Monoclinic Hf2Cr from first principles

This crystal was built from Ti2Mo (C2/m; itself a constructed crystal) by replacing Ti by Hf, then replacing Mo by Cr.

The DFT code relaxed the cell in PBEsol, with the DFT code's soft PAW datasets, plane waves to 420 eV, Gaussian smearing of 0.1 eV. A copy was also relaxed with the hybrid HSE06, the machine-learned potential PET-OMat-S and r2SCAN.

Computing times, on virtual CPUs of a shared AMD EPYC server
Method | k-points | One run
PBEsol | 10×10×8 | 1.9 min on 1 CPU
r2SCAN | 10×10×8 | 1.7 min on 1 CPU
HSE12s | 8×8×7 | 71 s on 8 CPUs
HSE06 | 8×8×7 | 71 s on 8 CPUs
PET-OMat-S | n/a | under 1 s on 1 CPU
One run is the wall time to compute the 6-atom cell from scratch, at fixed geometry with those k-points, plus any analysis of its bands, orbitals and charges, which differs between methods.

The properties listed below are for a state with no moment on Cr. HSE06 tends to make a metal's bands too wide and its moments too large, so a GGA is often nearer to measurement. The density of states is a broadened average over interpolated bands, and can be 20% or more from the value at the Fermi level itself.

The crystal is monoclinic (C2/m). Its primitive cell in fractional coordinates:
a, b, c = 5.401, 5.401, 5.735 Å; α, β, γ = 120.2°, 120.2°, 50.25°
Hf 0.0461 0.0461 0.2924
Hf 0.9539 0.9539 0.7076
Hf 0.3251 0.3251 0.9141
Hf 0.6749 0.6749 0.0859
Cr 0.368 0.368 0.4267
Cr 0.632 0.632 0.5733

Formation energy (eV/atom): PBEsol gives 0.110, HSE06 gives 0.463, PET-OMat-S gives 0.109, r2SCAN gives 0.203
Volume per atom (Å³): PBEsol gives 17.83, HSE06 gives 18.49, PET-OMat-S gives 18.44, r2SCAN gives 18.33
Bulk modulus (GPa): PBEsol gives 138, PET-OMat-S gives 128
Density of states at E_F (states/eV per atom): PBEsol gives 0.85, HSE06 gives 0.50, r2SCAN gives 0.74
Shear modulus (GPa): PBEsol gives 61, PET-OMat-S gives 45
Debye temperature from elasticity (K): PBEsol gives 278, PET-OMat-S gives 241

It has no band gap in PBEsol, and the states at the Fermi level are mainly Hf d and Cr d. It has none in HSE12s or HSE06 either.

At 0 K, PBEsol finds no imaginary vibration at the zone centre. In PBEsol it is unstable against its elements.